Relaxed structures from a DFT study of Co(CO)3(NO) adsorbed on amorphous HfO2 with 6.7 OH per nm²

They can include metastable forms and reference structures, such as a clean host or a free molecule. Learned potentials proposed many of the starting structures, and made any amorphous part.

A slab (C3CoH14Hf28NO67), relaxed in r2SCAN+rVV10 with the first 49 atoms held:
114
Lattice="11.0452 0 0 -0.3012 10.8186 0 0 0 34" pbc="T T F"
H 3.936 6.808 5
O 4.146 7.473 5.655
H 0.503 1.544 6.021
H 2.618 3.776 6.006
O 1.034 0.885 6.479
O 1.971 3.436 6.627
H 6.892 8.544 6.691
O 1.544 9.102 6.869
O 9.528 8.735 7.066
Hf 3.057 7.979 7.209
H 4.377 10.627 7.22
O 2.018 6.307 7.3
O 4.565 9.685 7.311
O 6.901 8.257 7.61
Hf -0.088 9.996 7.559
O 10.165 4.413 7.75
Hf 2.333 1.742 7.914
O 4.261 1.958 7.916
Hf 1.026 4.792 7.981
H 6.879 6.044 7.958
O 9.872 0.572 8.287
O 6.962 5.309 8.578
O 7.571 2.533 8.751
Hf 8.725 8.243 8.782
O 1.72 0.124 8.932
Hf 5.617 9.168 9.042
O 1.548 3.061 9.13
Hf 8.717 4.309 9.109
O 3.958 7.954 9.117
Hf 5.618 2.347 9.356
O 9.403 6.454 9.389
O 10.53 9.066 9.431
O 5.564 0.263 9.567
Hf 8.797 1.012 9.78
O 7.66 9.826 9.836
O 0.983 5.385 9.872
O 5.046 4.194 9.951
O 6.887 7.56 9.973
O 9.74 2.813 10.215
Hf 6.206 5.764 10.69
O 1.466 8.172 10.661
Hf 0.733 10.249 10.7
Hf -0.152 6.857 10.828
Hf 0.517 3.438 10.92
O 7.726 4.499 10.956
O 4.279 2.079 11.061
O 6.846 1.814 11.203
Hf 3.387 7.977 11.179
O 5.192 9.052 11.168
O 9.978 0.157 11.243
O 0.988 1.482 11.341
O 4.171 6.113 11.327
Hf 5.162 0.301 11.638
O 10.296 5.035 11.593
O 2.8 10.176 11.552
Hf 4.024 4.005 11.763
O 9.403 8.09 11.793
Hf 7.379 8.698 11.755
O 2.086 3.871 12.165
O 6.733 6.883 12.472
O 6.689 10.457 12.511
Hf 7.478 3.125 12.607
O 5.768 4.245 12.608
O 0.454 9.9 12.726
O 0.391 6.868 12.914
Hf 10.791 1.059 12.979
O 8.856 1.711 13.2
O -0.076 3.15 13.243
O 3.022 8.11 13.243
O 4.425 0.166 13.531
Hf 10.226 5.146 13.577
Hf 10.157 8.591 13.749
O 8.284 4.686 13.817
O 7.941 8.758 13.85
Hf 2.249 10.087 13.758
H 5.787 4.868 13.928
O 3.2 5.195 14.018
O 1.572 1.223 14.071
O 6.565 1.873 14.097
Hf 7.926 0.148 14.162
Hf 1.863 3.325 14.165
O 3.901 2.86 14.32
Hf 7.423 6.686 14.385
Hf 1.932 6.802 14.369
O 9.637 10.517 14.377
O 9.464 6.829 14.618
O 0.747 5.05 14.818
O 5.874 5.308 14.848
O 0.99 8.616 14.859
Hf 4.934 1.323 15.093
O 3.117 10.674 15.71
O 6.223 10.687 15.704
Hf 4.183 4.667 15.809
O 6.685 7.601 16.002
H 6.123 9.76 15.988
O 8.837 1.876 16.068
O 2.947 6.456 16.166
O 2.338 3.583 16.257
H 2.516 10.72 16.458
O 5.053 2.803 16.624
H 1.663 4.161 16.629
H 6.095 7.095 16.58
C 9.176 2.782 16.679
H 3.163 6.909 16.985
O 10.7 6.598 17.277
N 10.249 5.555 17.411
H 5.392 2.805 17.52
O 4.868 5.526 17.507
Co 9.638 4.077 17.814
H 5.505 5.157 18.12
C 8.123 4.153 18.722
C 10.761 3.181 18.866
O 7.126 4.183 19.287
O 0.436 2.617 19.547

A slab (C3CoH14Hf28NO67), relaxed in r2SCAN+rVV10 with the first 49 atoms held:
114
Lattice="11.0452 0 0 -0.3012 10.8186 0 0 0 34" pbc="T T F"
H 3.936 6.808 5
O 4.146 7.473 5.655
H 0.503 1.544 6.021
H 2.618 3.776 6.006
O 1.034 0.885 6.479
O 1.971 3.436 6.627
H 6.892 8.544 6.691
O 1.544 9.102 6.869
O 9.528 8.735 7.066
Hf 3.057 7.979 7.209
H 4.377 10.627 7.22
O 2.018 6.307 7.3
O 4.565 9.685 7.311
O 6.901 8.257 7.61
Hf -0.088 9.996 7.559
O 10.165 4.413 7.75
Hf 2.333 1.742 7.914
O 4.261 1.958 7.916
Hf 1.026 4.792 7.981
H 6.879 6.044 7.958
O 9.872 0.572 8.287
O 6.962 5.309 8.578
O 7.571 2.533 8.751
Hf 8.725 8.243 8.782
O 1.72 0.124 8.932
Hf 5.617 9.168 9.042
O 1.548 3.061 9.13
Hf 8.717 4.309 9.109
O 3.958 7.954 9.117
Hf 5.618 2.347 9.356
O 9.403 6.454 9.389
O 10.53 9.066 9.431
O 5.564 0.263 9.567
Hf 8.797 1.012 9.78
O 7.66 9.826 9.836
O 0.983 5.385 9.872
O 5.046 4.194 9.951
O 6.887 7.56 9.973
O 9.74 2.813 10.215
Hf 6.206 5.764 10.69
O 1.466 8.172 10.661
Hf 0.733 10.249 10.7
Hf -0.152 6.857 10.828
Hf 0.517 3.438 10.92
O 7.726 4.499 10.956
O 4.279 2.079 11.061
O 6.846 1.814 11.203
Hf 3.387 7.977 11.179
O 5.192 9.052 11.168
O 9.956 0.164 11.262
O 0.983 1.474 11.334
O 4.175 6.113 11.33
O 2.797 10.177 11.548
Hf 5.152 0.299 11.633
O 10.293 5.041 11.59
Hf 7.383 8.696 11.745
Hf 4.027 4.003 11.77
O 9.404 8.093 11.79
O 2.092 3.874 12.161
O 6.734 6.885 12.468
O 6.69 10.459 12.489
Hf 7.482 3.126 12.609
O 5.776 4.242 12.611
O 0.449 9.902 12.727
O 0.39 6.873 12.915
Hf 10.788 1.064 12.983
O -0.068 3.155 13.198
O 3.017 8.111 13.241
O 8.86 1.725 13.264
O 4.429 0.15 13.53
Hf 10.225 5.147 13.575
Hf 10.156 8.59 13.75
O 8.281 4.693 13.805
O 7.941 8.762 13.84
Hf 2.246 10.083 13.758
H 5.798 4.866 13.927
O 3.208 5.203 14.016
Hf 7.91 0.13 14.14
O 1.569 1.222 14.07
O 6.567 1.865 14.101
Hf 1.857 3.323 14.161
O 3.898 2.857 14.286
Hf 7.422 6.689 14.377
Hf 1.931 6.798 14.371
O 9.63 10.519 14.389
O 9.46 6.83 14.608
O 0.752 5.051 14.807
O 5.882 5.309 14.846
O 0.992 8.621 14.862
Hf 4.924 1.33 15.083
O 3.113 10.679 15.709
O 6.232 10.686 15.702
Hf 4.187 4.676 15.805
O 6.66 7.637 15.972
H 6.129 9.755 15.977
O 10.464 2.586 16.141
O 2.355 3.588 16.244
O 2.957 6.46 16.169
H 2.515 10.733 16.459
O 5.038 2.807 16.605
H 1.673 4.155 16.623
H 6.07 7.13 16.551
C 10.101 1.761 16.847
O 9.534 8.727 16.945
H 3.162 6.921 16.985
N 9.393 9.781 17.37
H 5.421 2.764 17.483
O 4.908 5.54 17.491
Co 9.536 0.492 17.948
H 5.626 5.176 18.01
C 7.9 1.044 18.374
O 6.855 1.417 18.652
C 10.464 0.838 19.43
O 0.026 1.045 20.373

A slab (C3CoH14Hf28NO67), relaxed in r2SCAN+rVV10 with the first 49 atoms held:
114
Lattice="11.0452 0 0 -0.3012 10.8186 0 0 0 34" pbc="T T F"
H 3.936 6.808 5
O 4.146 7.473 5.655
H 0.503 1.544 6.021
H 2.618 3.776 6.006
O 1.034 0.885 6.479
O 1.971 3.436 6.627
H 6.892 8.544 6.691
O 1.544 9.102 6.869
O 9.528 8.735 7.066
Hf 3.057 7.979 7.209
H 4.377 10.627 7.22
O 2.018 6.307 7.3
O 4.565 9.685 7.311
O 6.901 8.257 7.61
Hf -0.088 9.996 7.559
O 10.165 4.413 7.75
Hf 2.333 1.742 7.914
O 4.261 1.958 7.916
Hf 1.026 4.792 7.981
H 6.879 6.044 7.958
O 9.872 0.572 8.287
O 6.962 5.309 8.578
O 7.571 2.533 8.751
Hf 8.725 8.243 8.782
O 1.72 0.124 8.932
Hf 5.617 9.168 9.042
O 1.548 3.061 9.13
Hf 8.717 4.309 9.109
O 3.958 7.954 9.117
Hf 5.618 2.347 9.356
O 9.403 6.454 9.389
O 10.53 9.066 9.431
O 5.564 0.263 9.567
Hf 8.797 1.012 9.78
O 7.66 9.826 9.836
O 0.983 5.385 9.872
O 5.046 4.194 9.951
O 6.887 7.56 9.973
O 9.74 2.813 10.215
Hf 6.206 5.764 10.69
O 1.466 8.172 10.661
Hf 0.733 10.249 10.7
Hf -0.152 6.857 10.828
Hf 0.517 3.438 10.92
O 7.726 4.499 10.956
O 4.279 2.079 11.061
O 6.846 1.814 11.203
Hf 3.387 7.977 11.179
O 5.192 9.052 11.168
O 9.954 0.164 11.263
O 0.983 1.474 11.335
O 4.176 6.113 11.33
O 2.796 10.176 11.547
Hf 5.152 0.299 11.633
O 10.293 5.042 11.589
Hf 7.384 8.698 11.745
Hf 4.029 4.003 11.769
O 9.405 8.093 11.79
O 2.093 3.874 12.158
O 6.735 6.885 12.468
O 6.69 10.46 12.488
Hf 7.482 3.125 12.611
O 5.775 4.241 12.613
O 0.449 9.902 12.728
O 0.389 6.873 12.917
Hf 10.788 1.064 12.984
O -0.067 3.156 13.197
O 3.017 8.11 13.241
O 8.86 1.726 13.267
O 4.426 0.154 13.529
Hf 10.223 5.149 13.574
O 8.281 4.692 13.804
Hf 10.156 8.591 13.753
O 7.942 8.764 13.838
Hf 2.245 10.081 13.758
H 5.801 4.859 13.932
O 3.207 5.201 14.016
Hf 7.91 0.128 14.142
O 1.566 1.224 14.072
O 6.568 1.865 14.107
Hf 1.859 3.323 14.158
O 3.901 2.856 14.291
Hf 7.416 6.692 14.376
Hf 1.93 6.798 14.373
O 9.631 10.52 14.39
O 9.454 6.831 14.609
O 0.75 5.049 14.806
O 5.885 5.301 14.851
O 0.993 8.62 14.861
Hf 4.925 1.323 15.085
O 3.112 10.674 15.708
O 6.222 10.666 15.688
Hf 4.185 4.67 15.804
O 6.619 7.657 15.944
H 6.12 9.728 15.946
O 10.377 2.67 16.081
O 2.347 3.588 16.245
O 2.954 6.453 16.171
H 6.033 7.15 16.527
H 2.515 10.72 16.46
O 5.031 2.797 16.613
H 1.67 4.167 16.616
N 9.989 1.871 16.817
H 3.155 6.913 16.989
O 9.486 8.78 17.099
C 9.333 9.864 17.41
H 5.32 2.748 17.526
O 4.904 5.529 17.493
Co 9.453 0.764 17.892
H 5.647 5.179 17.987
C 7.746 0.904 18.372
O 6.657 1.062 18.683
C 10.293 0.783 19.463
O 10.847 0.815 20.459

A slab (C3CoH14Hf28NO67), relaxed in r2SCAN+rVV10 with the first 49 atoms held:
114
Lattice="11.0452 0 0 -0.3012 10.8186 0 0 0 34" pbc="T T F"
H 3.936 6.808 5
O 4.146 7.473 5.655
H 0.503 1.544 6.021
H 2.618 3.776 6.006
O 1.034 0.885 6.479
O 1.971 3.436 6.627
H 6.892 8.544 6.691
O 1.544 9.102 6.869
O 9.528 8.735 7.066
Hf 3.057 7.979 7.209
H 4.377 10.627 7.22
O 2.018 6.307 7.3
O 4.565 9.685 7.311
O 6.901 8.257 7.61
Hf -0.088 9.996 7.559
O 10.165 4.413 7.75
Hf 2.333 1.742 7.914
O 4.261 1.958 7.916
Hf 1.026 4.792 7.981
H 6.879 6.044 7.958
O 9.872 0.572 8.287
O 6.962 5.309 8.578
O 7.571 2.533 8.751
Hf 8.725 8.243 8.782
O 1.72 0.124 8.932
Hf 5.617 9.168 9.042
O 1.548 3.061 9.13
Hf 8.717 4.309 9.109
O 3.958 7.954 9.117
Hf 5.618 2.347 9.356
O 9.403 6.454 9.389
O 10.53 9.066 9.431
O 5.564 0.263 9.567
Hf 8.797 1.012 9.78
O 7.66 9.826 9.836
O 0.983 5.385 9.872
O 5.046 4.194 9.951
O 6.887 7.56 9.973
O 9.74 2.813 10.215
Hf 6.206 5.764 10.69
O 1.466 8.172 10.661
Hf 0.733 10.249 10.7
Hf -0.152 6.857 10.828
Hf 0.517 3.438 10.92
O 7.726 4.499 10.956
O 4.279 2.079 11.061
O 6.846 1.814 11.203
Hf 3.387 7.977 11.179
O 5.192 9.052 11.168
O 9.978 0.156 11.243
O 0.988 1.482 11.341
O 4.171 6.113 11.327
Hf 5.162 0.301 11.638
O 10.296 5.034 11.593
O 2.8 10.176 11.552
Hf 4.023 4.005 11.763
O 9.403 8.09 11.793
Hf 7.379 8.698 11.755
O 2.086 3.87 12.165
O 6.733 6.883 12.472
O 6.689 10.457 12.511
Hf 7.477 3.125 12.607
O 5.767 4.244 12.608
O 0.454 9.9 12.726
O 0.391 6.867 12.914
Hf 10.791 1.059 12.978
O 8.856 1.71 13.199
O -0.077 3.149 13.244
O 3.022 8.11 13.243
O 4.425 0.167 13.531
Hf 10.226 5.146 13.577
Hf 10.157 8.591 13.749
O 8.284 4.685 13.817
O 7.941 8.757 13.85
Hf 2.249 10.087 13.758
H 5.786 4.868 13.928
O 3.2 5.194 14.018
O 1.572 1.223 14.071
O 6.565 1.873 14.097
Hf 7.926 0.148 14.162
Hf 1.863 3.324 14.166
O 3.901 2.86 14.322
Hf 7.423 6.685 14.385
Hf 1.932 6.802 14.37
O 9.637 10.516 14.376
O 9.464 6.828 14.619
O 0.746 5.049 14.819
O 5.873 5.308 14.848
O 0.99 8.616 14.859
Hf 4.934 1.322 15.093
O 3.117 10.673 15.71
O 6.222 10.684 15.702
Hf 4.183 4.666 15.809
O 6.685 7.601 16.002
H 6.122 9.757 15.985
O 8.828 1.852 16.059
O 2.949 6.456 16.166
O 2.338 3.583 16.258
H 2.517 10.718 16.459
O 5.054 2.802 16.625
H 1.662 4.161 16.63
H 6.095 7.094 16.58
C 9.168 2.756 16.674
H 3.164 6.908 16.985
O 10.693 6.565 17.29
N 10.242 5.522 17.423
H 5.389 2.805 17.523
O 4.867 5.523 17.508
Co 9.629 4.043 17.817
H 5.503 5.152 18.12
C 8.11 4.109 18.719
C 10.748 3.133 18.863
O 7.11 4.129 19.278
O 0.418 2.556 19.538
